Relaxed structures: CdSe/Cd0.3125Mg0.6875S0.8125Se0.0625Te0.125 on InP(001)

Each layer is strained to the substrate's lattice, and an alloy is one quasirandom cell.

Bulk Cd0.3125Mg0.6875S0.8125Se0.0625Te0.125, strained in its (001) plane (5 Cd, 11 Mg, 13 S, 1 Se and 2 Te atoms), relaxed in r2SCAN+rVV10:
32
Lattice="8.3226 0 0 0 8.3226 0 0 0 11.4388" pbc="T T T"
Cd 0.162 0.027 0.517
Cd 4.001 0.007 0.56
Cd 0.027 4.144 0.693
Mg 4.12 4.162 0.709
S 6.203 4.165 2.084
Te 6.266 8.281 2.141
S 2.056 0.059 2.215
S 2.111 4.145 2.159
Mg 1.913 6.243 3.44
Mg 2.077 2.131 3.597
Cd 6.243 2.21 3.749
Mg 6.415 6.014 3.651
S 0.102 2.124 5.09
S 4.059 2.122 5.085
S 0.059 6.199 5.075
Te 4.113 6.211 5.065
Mg 0.065 0.009 6.394
Mg 4.084 0.172 6.541
Mg 0.047 4.154 6.489
Mg 4.155 3.995 6.636
S 2.044 0.027 7.906
Se 6.27 0.082 7.864
S 2.063 4.135 7.897
S 6.29 4.065 7.851
Mg 2.079 2.101 9.247
Mg 2.084 6.223 9.19
Cd 6.215 6.181 9.296
Mg 6.245 2.141 9.376
S 0.044 2.137 10.582
S 4.117 2.183 10.643
S 0.091 6.197 10.609
S 4.05 6.146 10.668

A superlattice of the two layers (33 Cd, 15 Mg, 19 S, 25 Se and 4 Te atoms), relaxed in r2SCAN:
96
Lattice="8.3226 0 0 0 8.3226 0 0 0 36.4916" pbc="T T T"
Cd 0.011 8.317 0.697
Cd 0.061 4.162 0.798
Cd 4.156 0.141 0.9
Cd 4.113 4.034 0.975
Se 2.022 0.021 2.425
Se 6.305 0.032 2.397
Se 6.298 4.136 2.421
Se 2.028 4.139 2.53
Cd 2.078 6.278 4.047
Cd 6.25 6.252 3.987
Cd 2.039 2.043 4.1
Cd 6.289 2.077 4.054
Se 4.176 2.076 5.629
Se 4.181 6.248 5.619
Se 8.308 6.249 5.639
Se 8.311 2.078 5.717
Cd 4.163 4.164 7.232
Cd 4.166 8.321 7.24
Cd 0 4.19 7.271
Cd 8.32 8.298 7.279
Se 2.092 4.169 8.859
Se 6.232 4.168 8.861
Se 2.092 8.321 8.858
Se 6.232 8.321 8.86
Cd 2.078 2.082 10.463
Cd 6.246 2.08 10.457
Cd 2.078 6.247 10.471
Cd 6.246 6.248 10.464
Se 4.167 2.07 12.06
Se 8.318 2.066 12.075
Se 4.167 6.26 12.061
Se 8.318 6.262 12.08
Cd 4.199 4.167 13.636
Cd 4.167 0.001 13.683
Cd 8.318 0.005 13.718
Cd 8.291 4.162 13.66
Se 2.095 4.17 15.196
Se 6.232 4.174 15.296
Se 2.098 8.32 15.303
Se 6.225 8.318 15.323
Cd 2.141 2.134 16.834
Cd 6.182 2.09 16.91
Cd 2.111 6.193 16.854
Cd 6.214 6.24 16.941
Se 0.031 2.14 18.387
Se 4.122 6.139 18.547
Se 0.037 6.202 18.461
Se 4.127 2.189 18.555
Cd 0.168 0.049 19.931
Cd 3.991 8.321 20.008
Cd 0.002 4.126 20.103
Mg 4.147 4.17 20.195
S 6.217 4.16 21.544
S 2.041 0.041 21.644
S 2.095 4.134 21.571
Te 6.276 8.293 21.561
Mg 1.91 6.226 22.857
Mg 2.065 2.113 22.998
Mg 6.43 6.033 23.061
Cd 6.236 2.198 23.191
S 0.111 2.113 24.496
S 4.036 2.118 24.487
S 0.065 6.192 24.483
Te 4.116 6.214 24.451
Mg 0.087 0.002 25.778
Mg 4.075 0.165 25.927
Mg 0.046 4.142 25.873
Mg 4.133 4.003 26.01
Se 6.274 0.089 27.215
S 6.277 4.066 27.196
S 2.048 0.026 27.287
S 2.055 4.137 27.264
Mg 2.097 6.217 28.54
Mg 2.071 2.108 28.601
Cd 6.219 6.185 28.629
Mg 6.24 2.152 28.709
S 0.035 2.139 29.908
S 0.098 6.194 29.934
S 4.115 2.191 29.965
S 4.056 6.138 29.996
Cd 0.155 0.024 31.268
Cd 3.999 0.009 31.302
Cd 0.041 4.144 31.45
Mg 4.114 4.16 31.464
S 6.197 4.165 32.804
S 2.122 4.131 32.919
Te 6.255 8.282 32.881
S 2.058 0.048 32.951
Mg 1.934 6.242 34.168
Mg 2.078 2.1 34.333
Mg 6.415 6.005 34.351
Cd 6.212 2.221 34.468
S 0.059 6.196 35.735
S 0.082 2.119 35.769
S 4.054 2.117 35.803
Te 4.13 6.215 35.79
